Relaxed structures from a DFT study of these cases:
- H2 adsorbed on amorphous SiO2 with 4.1 OH per nm², carrying the product of O-H* + Mo(C6H6)2 → O-Mo(C6H6)(C6H6·H)*
- the reaction Mo(C6H6)(C6H6·H)* + H2 → MoH(C6H6)(C6H6·H)* + H* (with that H on an atom that held the fragment, and then MoC12H14 leaves to the gas) on amorphous SiO2 with 4.1 OH per nm², carrying the product of O-H* + Mo(C6H6)2 → O-Mo(C6H6)(C6H6·H)*
- the reaction Mo(C6H6)(C6H6·H)* + H2 → MoH(C6H6)* + C6H6·H2 on amorphous SiO2 with 4.1 OH per nm², carrying the product of O-H* + Mo(C6H6)2 → O-Mo(C6H6)(C6H6·H)*
- the reaction Mo(C6H6)(C6H6·H)* + H2 → Mo(C6H6·H)(H2)* + C6H6 (with further changes of bonds, with the co-reactant's H-H bond parted) on amorphous SiO2 with 4.1 OH per nm², carrying the product of O-H* + Mo(C6H6)2 → O-Mo(C6H6)(C6H6·H)*

They can include metastable forms and reference structures, such as a clean host or a free molecule. Learned potentials proposed many of the starting structures, and made any amorphous part.

A slab (C12H24MoO60Si29), relaxed in r2SCAN+rVV10 with the first 34 atoms held:
126
Lattice="12.0481 0 0 -0.1842 12.0409 0 0 0 30" pbc="T T F"
H 6.495 8.504 6
H 1.397 2.37 6.221
H 5.891 4.253 6.189
H 11.44 11.547 6.236
O 0.269 11.59 6.618
O 0.771 2.226 6.933
O 8.161 3.645 7.092
H 10.634 4.226 7.212
Si 6.606 3.958 7.436
Si 6.571 8.685 7.449
Si 0.771 0.764 7.654
O 7.192 10.182 7.744
H 2.94 4.14 7.884
Si 9.444 3.98 8.027
O 5.941 2.668 8.148
O 7.549 7.546 8.092
O 5.076 8.57 8.086
O 2.237 0.405 8.21
O 6.488 5.182 8.481
O 9.145 0.083 8.704
O 11.695 0.874 8.784
O 9.067 5.368 8.81
O 3.884 10.753 8.875
O 9.703 2.679 8.951
Si 7.654 6.183 8.968
Si 7.948 10.878 9
Si 3.326 0.06 9.346
Si 10.2 1.178 9.301
Si 4.285 9.267 9.312
O 8.806 9.659 9.647
O 2.968 8.441 9.835
O 6.863 11.426 10.101
O 5.329 9.28 10.562
O 2.308 11.819 10.685
Si 3.033 4.3 9.331
O 3.042 5.896 9.456
O 4.467 1.163 9.658
Si 5.365 2.506 9.657
O 4.399 3.745 9.996
O 1.828 3.603 10.159
O 7.323 6.416 10.538
Si 2.85 7.019 10.571
O 6.558 2.579 10.754
O 10.374 1.107 10.901
Si 9.185 9.472 11.223
O 1.4 6.771 11.257
O 11.749 3.301 11.533
O 4.125 7.035 11.589
O 10.648 10.036 11.552
O 9.054 3.193 11.718
Si 1.315 3.331 11.674
O 9.005 7.954 11.712
Si 7.107 11.495 11.702
Si 7.641 2.42 11.946
Si 10.469 2.393 11.894
Si 4.966 8.401 11.914
O 8.01 0.848 12.038
Si 7.664 7.071 11.972
Si 2 0.288 12.139
O 8.137 10.332 12.108
O 1.956 1.924 12.216
O 0.32 11.809 12.4
O 6.407 7.981 12.496
O 1.712 4.591 12.648
Si 1.175 6.138 12.744
O 5.852 11.366 12.712
O 3.994 9.272 12.863
Si 11.367 10.644 12.868
O 7.945 6.034 13.171
O 2.764 11.635 13.267
O 10.708 1.9 13.402
O 7.091 2.786 13.408
O 11.725 6.144 13.363
O 0.145 9.392 13.475
O 1.948 7.245 13.667
H 4.696 2.54 13.829
H 5.745 4.771 13.859
O 10.284 11.341 13.892
Si 3.376 10.29 13.958
Si 1.142 8.484 14.384
H 8.013 10.425 14.424
Si 5.957 11.323 14.363
Si 10.252 0.816 14.506
C 4.276 3.31 14.458
C 4.864 4.603 14.463
Si 8.287 6.398 14.744
O 9.728 7.166 14.747
O 7.151 10.326 14.847
O 6.235 0.779 14.915
O 8.744 1.233 14.928
Si 7.293 2.01 14.85
Si 11.219 6.564 14.88
O 2.287 9.512 14.882
O 4.578 10.72 14.937
H 7.117 8.301 15.146
H 2.8 1.993 15.341
C 3.243 2.979 15.345
C 4.435 5.595 15.353
H 4.912 6.564 15.376
O 7.158 7.364 15.385
O 0.185 7.724 15.451
O 8.493 5.068 15.618
O 11.229 0.864 15.798
H 7.825 4.313 15.763
O 11.247 5.289 15.876
O 6.98 3.082 15.97
H 10.344 4.942 16.002
C 2.706 4.03 16.16
C 3.295 5.3 16.173
H 11.151 1.63 16.369
Mo 4.943 3.776 16.648
H 1.862 3.836 16.807
H 2.897 6.059 16.832
H 5.146 1.242 18.268
H 2.925 2.366 18.325
H 7.187 2.66 18.347
H 7.002 5.132 18.309
C 5.064 2.309 18.426
C 3.813 2.975 18.441
H 4.751 6.174 18.409
C 6.218 3.116 18.48
C 6.119 4.528 18.472
C 4.827 5.098 18.495
H 2.75 4.772 18.948
C 3.716 4.307 19.155
H 3.815 4.236 20.249

A slab (C12H26MoO60Si29), relaxed in r2SCAN+rVV10 with the first 34 atoms held:
128
Lattice="12.0481 0 0 -0.1842 12.0409 0 0 0 30" pbc="T T F"
H 6.495 8.504 6
H 1.397 2.37 6.221
H 5.891 4.253 6.189
H 11.44 11.547 6.236
O 0.269 11.59 6.618
O 0.771 2.226 6.933
O 8.161 3.645 7.092
H 10.634 4.226 7.212
Si 6.606 3.958 7.436
Si 6.571 8.685 7.449
Si 0.771 0.764 7.654
O 7.192 10.182 7.744
H 2.94 4.14 7.884
Si 9.444 3.98 8.027
O 5.941 2.668 8.148
O 7.549 7.546 8.092
O 5.076 8.57 8.086
O 2.237 0.405 8.21
O 6.488 5.182 8.481
O 9.145 0.083 8.704
O 11.695 0.874 8.784
O 9.067 5.368 8.81
O 3.884 10.753 8.875
O 9.703 2.679 8.951
Si 7.654 6.183 8.968
Si 7.948 10.878 9
Si 3.326 0.06 9.346
Si 10.2 1.178 9.301
Si 4.285 9.267 9.312
O 8.806 9.659 9.647
O 2.968 8.441 9.835
O 6.863 11.426 10.101
O 5.329 9.28 10.562
O 2.308 11.819 10.685
Si 3.034 4.3 9.33
O 3.045 5.896 9.456
O 4.467 1.163 9.658
Si 5.365 2.506 9.657
O 4.4 3.745 9.996
O 1.828 3.602 10.157
O 7.324 6.416 10.538
Si 2.85 7.019 10.57
O 6.559 2.578 10.753
O 10.373 1.107 10.902
Si 9.184 9.473 11.224
O 1.399 6.77 11.252
O 11.749 3.3 11.532
O 4.124 7.036 11.59
O 10.646 10.038 11.555
O 9.054 3.194 11.714
Si 1.316 3.331 11.672
O 9.005 7.955 11.712
Si 7.106 11.497 11.702
Si 7.641 2.421 11.945
Si 10.469 2.394 11.893
Si 4.965 8.402 11.914
O 8.01 0.849 12.039
Si 7.664 7.072 11.972
Si 1.999 0.288 12.139
O 8.135 10.333 12.108
O 1.956 1.924 12.215
O 0.319 11.811 12.402
O 6.407 7.981 12.495
O 1.711 4.591 12.645
Si 1.173 6.138 12.74
O 5.85 11.37 12.712
O 3.997 9.274 12.864
Si 11.365 10.646 12.872
O 7.946 6.036 13.172
O 2.762 11.634 13.267
O 10.706 1.904 13.402
O 7.092 2.791 13.405
O 11.724 6.142 13.361
O 0.142 9.396 13.481
O 1.946 7.247 13.66
H 4.704 2.572 13.798
H 5.772 4.793 13.853
O 10.282 11.346 13.895
Si 3.375 10.29 13.959
C 4.28 3.344 14.423
C 4.88 4.63 14.443
Si 1.142 8.483 14.383
H 8.012 10.433 14.422
Si 5.955 11.329 14.362
Si 10.247 0.821 14.507
Si 8.288 6.404 14.745
O 9.731 7.168 14.747
Si 7.288 2.018 14.85
O 7.151 10.334 14.846
O 6.232 0.786 14.913
O 8.74 1.241 14.931
Si 11.22 6.561 14.878
O 2.289 9.507 14.881
O 4.577 10.725 14.938
H 7.124 8.313 15.142
H 2.78 2.037 15.279
C 3.23 3.019 15.292
C 4.451 5.62 15.335
H 4.94 6.582 15.375
O 7.163 7.375 15.382
O 0.188 7.719 15.451
O 8.488 5.075 15.621
O 11.225 0.871 15.8
H 7.817 4.322 15.764
O 11.244 5.285 15.872
O 6.97 3.091 15.966
H 10.34 4.942 16.001
C 2.69 4.071 16.104
C 3.295 5.333 16.137
H 11.145 1.638 16.37
H 1.737 0.068 16.607
Mo 4.919 3.787 16.621
H 1.832 3.882 16.733
H 2.464 0.018 16.762
H 2.896 6.093 16.795
H 5.067 1.237 18.209
H 2.859 2.389 18.253
H 7.123 2.625 18.333
H 6.969 5.1 18.304
C 4.996 2.302 18.385
C 3.753 2.984 18.391
H 4.731 6.171 18.396
C 6.159 3.093 18.461
C 6.078 4.507 18.464
C 4.794 5.093 18.477
H 2.707 4.79 18.902
C 3.665 4.311 19.116
H 3.751 4.228 20.21

A slab (C12H26MoO60Si29), relaxed in r2SCAN+rVV10 with the first 34 atoms held:
128
Lattice="12.0481 0 0 -0.1842 12.0409 0 0 0 30" pbc="T T F"
H 6.495 8.504 6
H 1.397 2.37 6.221
H 5.891 4.253 6.189
H 11.44 11.547 6.236
O 0.269 11.59 6.618
O 0.771 2.226 6.933
O 8.161 3.645 7.092
H 10.634 4.226 7.212
Si 6.606 3.958 7.436
Si 6.571 8.685 7.449
Si 0.771 0.764 7.654
O 7.192 10.182 7.744
H 2.94 4.14 7.884
Si 9.444 3.98 8.027
O 5.941 2.668 8.148
O 7.549 7.546 8.092
O 5.076 8.57 8.086
O 2.237 0.405 8.21
O 6.488 5.182 8.481
O 9.145 0.083 8.704
O 11.695 0.874 8.784
O 9.067 5.368 8.81
O 3.884 10.753 8.875
O 9.703 2.679 8.951
Si 7.654 6.183 8.968
Si 7.948 10.878 9
Si 3.326 0.06 9.346
Si 10.2 1.178 9.301
Si 4.285 9.267 9.312
O 8.806 9.659 9.647
O 2.968 8.441 9.835
O 6.863 11.426 10.101
O 5.329 9.28 10.562
O 2.308 11.819 10.685
Si 3.034 4.3 9.331
O 3.046 5.897 9.455
O 4.467 1.163 9.658
Si 5.365 2.506 9.657
O 4.4 3.745 9.996
O 1.828 3.605 10.159
O 7.323 6.416 10.538
Si 2.851 7.018 10.57
O 6.56 2.578 10.753
O 10.374 1.109 10.902
Si 9.185 9.472 11.223
O 1.401 6.768 11.253
O 11.75 3.301 11.535
O 4.126 7.035 11.588
O 10.647 10.038 11.552
O 9.054 3.193 11.719
Si 1.316 3.332 11.674
O 9.005 7.954 11.712
Si 7.107 11.495 11.702
Si 7.641 2.418 11.946
Si 10.469 2.394 11.895
Si 4.966 8.401 11.913
O 8.012 0.847 12.037
Si 7.664 7.072 11.972
Si 2 0.289 12.14
O 8.136 10.331 12.108
O 1.958 1.925 12.216
O 0.32 11.812 12.401
O 6.407 7.98 12.496
O 1.713 4.592 12.649
Si 1.175 6.139 12.742
O 5.853 11.368 12.714
O 3.995 9.271 12.863
Si 11.366 10.647 12.868
O 7.944 6.034 13.171
O 2.764 11.635 13.266
O 10.708 1.902 13.403
O 7.087 2.783 13.406
O 11.726 6.145 13.361
O 0.144 9.395 13.476
O 1.948 7.249 13.662
H 5.716 4.75 13.787
H 4.701 2.504 13.892
O 10.281 11.344 13.891
Si 3.377 10.29 13.958
C 4.847 4.598 14.413
Si 1.142 8.486 14.382
H 8.014 10.425 14.423
Si 5.958 11.324 14.365
Si 10.25 0.818 14.507
C 4.277 3.3 14.485
Si 8.291 6.396 14.743
O 9.73 7.167 14.745
O 7.152 10.327 14.848
O 6.235 0.779 14.919
O 8.742 1.237 14.928
Si 7.29 2.012 14.851
Si 11.221 6.564 14.878
O 2.288 9.512 14.881
O 4.579 10.72 14.937
H 4.883 6.598 15.24
H 7.126 8.299 15.157
C 4.417 5.624 15.263
C 3.261 2.995 15.403
O 7.164 7.36 15.391
O 0.187 7.725 15.45
H 2.836 2.003 15.454
O 8.503 5.064 15.612
O 11.227 0.862 15.799
H 7.833 4.309 15.754
O 11.251 5.29 15.874
O 6.979 3.088 15.966
H 10.349 4.939 15.997
C 3.29 5.356 16.11
C 2.724 4.077 16.176
H 11.157 1.631 16.368
Mo 4.973 3.881 16.635
H 2.889 6.142 16.735
H 1.892 3.904 16.844
H 7.044 5.405 18.137
H 4.771 6.4 18.211
H 7.281 2.943 18.349
H 5.271 1.487 18.419
C 6.18 4.795 18.366
C 4.874 5.335 18.379
H 3.025 2.562 18.465
C 5.168 2.56 18.513
C 3.902 3.196 18.514
C 6.307 3.392 18.475
H 2.816 5.008 18.912
C 3.796 4.577 19.127
H 3.925 4.591 20.22
H 6.045 3.295 21.427
H 6.156 3.333 22.16

A slab (C12H24MoO60Si29), relaxed in r2SCAN+rVV10 with the first 34 atoms held:
126
Lattice="12.0481 0 0 -0.1842 12.0409 0 0 0 30" pbc="T T F"
H 6.495 8.504 6
H 1.397 2.37 6.221
H 5.891 4.253 6.189
H 11.44 11.547 6.236
O 0.269 11.59 6.618
O 0.771 2.226 6.933
O 8.161 3.645 7.092
H 10.634 4.226 7.212
Si 6.606 3.958 7.436
Si 6.571 8.685 7.449
Si 0.771 0.764 7.654
O 7.192 10.182 7.744
H 2.94 4.14 7.884
Si 9.444 3.98 8.027
O 5.941 2.668 8.148
O 7.549 7.546 8.092
O 5.076 8.57 8.086
O 2.237 0.405 8.21
O 6.488 5.182 8.481
O 9.145 0.083 8.704
O 11.695 0.874 8.784
O 9.067 5.368 8.81
O 3.884 10.753 8.875
O 9.703 2.679 8.951
Si 7.654 6.183 8.968
Si 7.948 10.878 9
Si 3.326 0.06 9.346
Si 10.2 1.178 9.301
Si 4.285 9.267 9.312
O 8.806 9.659 9.647
O 2.968 8.441 9.835
O 6.863 11.426 10.101
O 5.329 9.28 10.562
O 2.308 11.819 10.685
Si 3.029 4.3 9.33
O 3.04 5.896 9.458
O 4.468 1.163 9.659
Si 5.365 2.508 9.66
O 4.396 3.746 9.996
O 1.821 3.601 10.152
O 7.318 6.417 10.536
Si 2.848 7.02 10.572
O 6.546 2.587 10.774
O 10.366 1.103 10.901
Si 9.185 9.47 11.222
O 1.398 6.776 11.255
O 11.74 3.298 11.527
O 10.651 10.029 11.543
O 4.124 7.035 11.59
O 9.05 3.191 11.717
Si 1.306 3.331 11.667
O 9 7.953 11.712
Si 7.106 11.493 11.702
Si 10.464 2.389 11.894
Si 4.962 8.404 11.914
O 7.999 0.848 12.045
Si 7.638 2.421 11.959
Si 7.659 7.072 11.971
Si 1.995 0.289 12.137
O 8.141 10.334 12.107
O 1.946 1.924 12.208
O 0.317 11.808 12.391
O 6.403 7.98 12.498
O 1.701 4.593 12.637
Si 1.169 6.14 12.741
O 5.852 11.355 12.713
O 3.989 9.275 12.86
Si 11.373 10.634 12.859
O 7.937 6.026 13.163
H 5.365 4.504 13.343
O 2.76 11.639 13.265
O 10.705 1.893 13.4
O 7.117 2.787 13.435
O 11.719 6.152 13.355
O 0.158 9.386 13.456
H 4.363 2.269 13.673
O 1.949 7.24 13.667
O 10.291 11.328 13.885
Si 3.37 10.292 13.957
C 4.641 4.35 14.133
C 4.102 3.087 14.332
Si 1.144 8.481 14.381
H 8.01 10.399 14.434
Si 5.958 11.306 14.363
Si 10.272 0.8 14.505
Si 8.289 6.383 14.733
O 9.723 7.158 14.742
O 7.143 10.302 14.847
O 6.248 0.765 14.916
O 8.763 1.205 14.939
Si 7.32 1.982 14.856
Si 11.219 6.566 14.877
O 2.284 9.513 14.88
O 4.573 10.721 14.935
H 4.95 6.317 15.025
C 4.441 5.366 15.104
H 7.098 8.258 15.182
C 3.182 2.866 15.429
O 7.15 7.316 15.397
O 0.175 7.735 15.443
H 2.736 1.889 15.572
O 8.532 5.042 15.587
O 11.263 0.842 15.784
H 7.87 4.323 15.781
O 11.269 5.291 15.868
O 7.001 3.012 16.029
H 10.378 4.926 16.007
C 3.352 5.203 16.044
C 2.681 3.992 16.124
H 11.203 1.6 16.368
Mo 5.019 3.663 16.38
H 3.06 6.021 16.687
H 1.895 3.873 16.858
H 6.786 5.474 17.649
H 4.685 6.91 17.945
C 5.822 5.078 17.965
C 5.767 3.707 18.355
H 6.639 3.074 18.468
C 4.408 3.249 18.511
C 4.925 6.088 18.631
H 4.243 2.191 18.699
C 3.448 4.172 19.12
C 3.682 5.488 19.206
H 5.498 6.576 19.438
H 2.526 3.758 19.517
H 2.972 6.146 19.695

A slab (C6H18MoO60Si29), relaxed in r2SCAN+rVV10 with the first 34 atoms held:
114
Lattice="12.0481 0 0 -0.1842 12.0409 0 0 0 30" pbc="T T F"
H 6.495 8.504 6
H 1.397 2.37 6.221
H 5.891 4.253 6.189
H 11.44 11.547 6.236
O 0.269 11.59 6.618
O 0.771 2.226 6.933
O 8.161 3.645 7.092
H 10.634 4.226 7.212
Si 6.606 3.958 7.436
Si 6.571 8.685 7.449
Si 0.771 0.764 7.654
O 7.192 10.182 7.744
H 2.94 4.14 7.884
Si 9.444 3.98 8.027
O 5.941 2.668 8.148
O 7.549 7.546 8.092
O 5.076 8.57 8.086
O 2.237 0.405 8.21
O 6.488 5.182 8.481
O 9.145 0.083 8.704
O 11.695 0.874 8.784
O 9.067 5.368 8.81
O 3.884 10.753 8.875
O 9.703 2.679 8.951
Si 7.654 6.183 8.968
Si 7.948 10.878 9
Si 3.326 0.06 9.346
Si 10.2 1.178 9.301
Si 4.285 9.267 9.312
O 8.806 9.659 9.647
O 2.968 8.441 9.835
O 6.863 11.426 10.101
O 5.329 9.28 10.562
O 2.308 11.819 10.685
Si 3.02 4.298 9.329
O 3.021 5.893 9.459
O 4.469 1.164 9.659
Si 5.361 2.512 9.662
O 4.39 3.748 9.993
O 1.814 3.586 10.144
O 7.319 6.418 10.535
Si 2.845 7.02 10.572
O 6.532 2.597 10.792
O 10.345 1.096 10.903
Si 9.196 9.472 11.219
O 1.398 6.785 11.264
O 11.73 3.284 11.518
O 10.665 10.02 11.537
O 4.13 7.028 11.579
O 9.037 3.184 11.739
Si 1.296 3.321 11.659
O 9 7.957 11.711
Si 7.104 11.486 11.702
Si 10.453 2.381 11.897
Si 4.959 8.4 11.911
Si 7.617 2.429 11.983
Si 7.659 7.077 11.967
Si 2.001 0.283 12.141
O 7.961 0.852 12.075
O 8.164 10.349 12.104
O 1.943 1.92 12.209
O 0.324 11.799 12.395
O 6.402 7.983 12.495
O 1.691 4.585 12.622
Si 1.171 6.134 12.745
O 5.85 11.302 12.703
O 3.971 9.261 12.85
Si 11.386 10.618 12.858
O 7.944 6.031 13.158
O 2.768 11.634 13.267
O 10.709 1.881 13.398
O 11.721 6.145 13.359
O 0.167 9.367 13.449
O 7.113 2.794 13.476
H 4.191 2.796 13.553
H 5.307 5.021 13.718
O 1.954 7.222 13.68
O 10.302 11.311 13.885
Si 3.367 10.28 13.956
C 4 3.448 14.394
C 4.539 4.76 14.443
Si 1.15 8.468 14.387
H 8.016 10.334 14.399
Si 5.968 11.245 14.35
Si 10.301 0.783 14.507
Si 8.293 6.399 14.724
O 9.73 7.158 14.743
O 7.155 10.237 14.826
O 6.29 0.7 14.896
Si 7.338 1.923 14.853
Si 11.225 6.56 14.881
O 2.281 9.509 14.882
O 4.583 10.68 14.931
O 8.795 1.199 14.96
H 7.1 8.275 15.173
H 2.652 2.059 15.403
C 3.114 3.035 15.439
O 7.153 7.33 15.381
O 0.176 7.73 15.448
O 8.532 5.052 15.58
C 4.439 5.553 15.613
H 4.985 6.481 15.694
O 11.307 0.824 15.77
H 7.857 4.381 15.805
O 11.273 5.285 15.871
H 10.386 4.922 16.023
O 6.982 2.939 16.061
Mo 5.114 3.544 16.25
H 11.305 1.604 16.328
C 2.794 3.952 16.469
C 3.538 5.136 16.639
H 2.164 3.619 17.283
H 3.406 5.743 17.522
H 4.372 2.936 17.646

A molecule (C6H8), relaxed in r2SCAN+rVV10:
14
C6H8
H -1.889 -1.276 0.512
C 0.222 -1.138 0.808
C -1.142 -0.524 0.803
C -1.241 0.668 -0.095
C -0.223 1.136 -0.81
C 1.143 0.526 -0.801
C 1.241 -0.67 0.093
H 0.366 -2.012 1.435
H -1.429 -0.245 1.827
H -2.206 1.162 -0.152
H -0.369 2.007 -1.442
H 1.886 1.279 -0.5
H 2.204 -1.167 0.145
H 1.438 0.253 -1.824

A slab (C6H18MoO60Si29), relaxed in r2SCAN+rVV10 with the first 34 atoms held:
114
Lattice="12.0481 0 0 -0.1842 12.0409 0 0 0 30" pbc="T T F"
H 6.495 8.504 6
H 1.397 2.37 6.221
H 5.891 4.253 6.189
H 11.44 11.547 6.236
O 0.269 11.59 6.618
O 0.771 2.226 6.933
O 8.161 3.645 7.092
H 10.634 4.226 7.212
Si 6.606 3.958 7.436
Si 6.571 8.685 7.449
Si 0.771 0.764 7.654
O 7.192 10.182 7.744
H 2.94 4.14 7.884
Si 9.444 3.98 8.027
O 5.941 2.668 8.148
O 7.549 7.546 8.092
O 5.076 8.57 8.086
O 2.237 0.405 8.21
O 6.488 5.182 8.481
O 9.145 0.083 8.704
O 11.695 0.874 8.784
O 9.067 5.368 8.81
O 3.884 10.753 8.875
O 9.703 2.679 8.951
Si 7.654 6.183 8.968
Si 7.948 10.878 9
Si 3.326 0.06 9.346
Si 10.2 1.178 9.301
Si 4.285 9.267 9.312
O 8.806 9.659 9.647
O 2.968 8.441 9.835
O 6.863 11.426 10.101
O 5.329 9.28 10.562
O 2.308 11.819 10.685
Si 3.013 4.298 9.332
O 3.006 5.893 9.473
O 4.47 1.166 9.661
Si 5.363 2.517 9.666
O 4.384 3.75 9.986
O 1.809 3.59 10.157
O 7.326 6.406 10.542
Si 2.844 7.025 10.583
O 6.536 2.631 10.793
O 10.371 1.1 10.899
Si 9.197 9.474 11.216
O 1.405 6.792 11.299
O 10.689 9.982 11.494
O 11.738 3.286 11.561
O 4.127 7.04 11.589
Si 1.306 3.315 11.675
O 9.003 7.958 11.711
Si 7.119 11.501 11.706
O 9.058 3.195 11.757
Si 10.463 2.368 11.91
Si 4.962 8.408 11.914
O 8.004 0.869 11.984
Si 7.63 2.435 11.974
Si 7.657 7.087 11.962
Si 2.011 0.284 12.139
O 8.176 10.359 12.103
O 1.952 1.916 12.22
O 0.335 11.781 12.356
O 6.41 8.001 12.483
O 1.704 4.574 12.649
Si 1.183 6.118 12.767
Si 11.455 10.551 12.797
O 5.889 11.395 12.757
O 3.999 9.279 12.867
O 7.936 6.081 13.2
O 0.278 9.302 13.332
O 2.76 11.627 13.268
O 10.714 1.824 13.403
O 11.721 6.142 13.375
O 7.154 2.742 13.487
O 1.983 7.161 13.737
O 10.407 11.187 13.878
Si 3.377 10.293 13.966
Si 1.19 8.449 14.374
Si 5.946 11.358 14.411
Si 10.329 0.656 14.451
O 8.751 0.854 14.746
Si 8.212 6.581 14.733
H 8.031 10.625 14.724
Si 7.457 1.858 14.847
O 9.71 7.208 14.775
Si 11.201 6.597 14.868
O 2.303 9.495 14.891
O 7.127 10.347 14.911
O 4.568 10.737 14.947
O 6.235 0.808 15.007
H 7.127 8.557 15.115
H 8.221 4.37 15.33
O 7.144 7.607 15.334
O 0.152 7.773 15.424
O 8.182 5.271 15.723
O 11.243 0.764 15.778
O 11.231 5.301 15.841
O 7.668 2.901 16.019
H 11.291 1.606 16.234
H 10.43 5.138 16.349
H 5.178 6.534 16.93
Mo 6.897 4.147 17.391
C 5.62 5.922 17.702
H 6.216 2.65 17.759
H 3.967 4.504 17.821
H 7.414 7.088 17.801
C 4.942 4.771 18.202
C 6.867 6.28 18.269
C 7.571 5.382 19.103
C 5.549 4.002 19.226
H 8.583 5.596 19.414
H 5.055 3.1 19.562
C 6.903 4.217 19.592
H 7.407 3.535 20.261

A slab (C12H26MoO60Si29), relaxed in r2SCAN+rVV10 with the first 34 atoms held:
128
Lattice="12.0481 0 0 -0.1842 12.0409 0 0 0 30" pbc="T T F"
H 6.495 8.504 6
H 1.397 2.37 6.221
H 5.891 4.253 6.189
H 11.44 11.547 6.236
O 0.269 11.59 6.618
O 0.771 2.226 6.933
O 8.161 3.645 7.092
H 10.634 4.226 7.212
Si 6.606 3.958 7.436
Si 6.571 8.685 7.449
Si 0.771 0.764 7.654
O 7.192 10.182 7.744
H 2.94 4.14 7.884
Si 9.444 3.98 8.027
O 5.941 2.668 8.148
O 7.549 7.546 8.092
O 5.076 8.57 8.086
O 2.237 0.405 8.21
O 6.488 5.182 8.481
O 9.145 0.083 8.704
O 11.695 0.874 8.784
O 9.067 5.368 8.81
O 3.884 10.753 8.875
O 9.703 2.679 8.951
Si 7.654 6.183 8.968
Si 7.948 10.878 9
Si 3.326 0.06 9.346
Si 10.2 1.178 9.301
Si 4.285 9.267 9.312
O 8.806 9.659 9.647
O 2.968 8.441 9.835
O 6.863 11.426 10.101
O 5.329 9.28 10.562
O 2.308 11.819 10.685
Si 3.034 4.3 9.33
O 3.045 5.896 9.456
O 4.467 1.163 9.658
Si 5.365 2.506 9.657
O 4.4 3.745 9.996
O 1.828 3.602 10.157
O 7.324 6.416 10.538
Si 2.85 7.019 10.57
O 6.559 2.578 10.753
O 10.373 1.107 10.902
Si 9.184 9.473 11.224
O 1.399 6.77 11.252
O 11.749 3.3 11.532
O 4.124 7.036 11.59
O 10.646 10.038 11.556
O 9.054 3.194 11.714
Si 1.316 3.331 11.672
O 9.005 7.955 11.712
Si 7.106 11.497 11.702
Si 7.641 2.421 11.944
Si 10.469 2.394 11.893
Si 4.965 8.402 11.914
O 8.01 0.849 12.039
Si 7.664 7.072 11.972
Si 1.999 0.288 12.139
O 8.135 10.333 12.108
O 1.956 1.924 12.215
O 0.319 11.811 12.402
O 6.407 7.981 12.495
O 1.711 4.592 12.645
Si 1.173 6.138 12.739
O 5.85 11.37 12.712
O 3.997 9.274 12.864
Si 11.365 10.647 12.872
O 7.946 6.036 13.172
O 2.762 11.634 13.267
O 10.706 1.904 13.402
O 7.092 2.791 13.405
O 11.724 6.142 13.36
O 0.142 9.396 13.482
O 1.946 7.247 13.66
H 4.703 2.573 13.793
H 5.777 4.792 13.853
O 10.281 11.347 13.895
Si 3.375 10.29 13.959
C 4.28 3.346 14.417
C 4.882 4.631 14.44
Si 1.142 8.483 14.383
H 8.012 10.434 14.422
Si 5.954 11.329 14.362
Si 10.247 0.822 14.507
Si 8.288 6.405 14.745
O 9.731 7.168 14.747
Si 7.288 2.018 14.849
O 7.151 10.335 14.846
O 6.231 0.786 14.913
O 8.74 1.242 14.931
Si 11.22 6.561 14.878
O 2.29 9.507 14.881
O 4.577 10.725 14.938
H 7.125 8.315 15.142
H 2.775 2.042 15.27
C 3.226 3.023 15.284
C 4.454 5.621 15.332
H 4.946 6.581 15.374
O 7.163 7.378 15.382
O 0.188 7.719 15.45
O 8.487 5.077 15.622
O 11.224 0.871 15.8
H 7.816 4.323 15.764
O 11.244 5.284 15.871
O 6.969 3.092 15.966
H 10.34 4.942 16.001
C 2.687 4.075 16.096
C 3.296 5.336 16.131
H 11.143 1.638 16.371
H 1.747 0.068 16.603
Mo 4.915 3.785 16.617
H 1.827 3.889 16.722
H 2.474 0.021 16.755
H 2.897 6.096 16.789
H 5.048 1.23 18.2
H 2.845 2.392 18.241
H 7.11 2.611 18.331
H 6.966 5.086 18.306
C 4.981 2.296 18.378
C 3.741 2.983 18.382
H 4.733 6.167 18.397
C 6.147 3.082 18.458
C 6.072 4.496 18.464
C 4.79 5.088 18.477
H 2.701 4.792 18.895
C 3.656 4.309 19.11
H 3.739 4.223 20.204
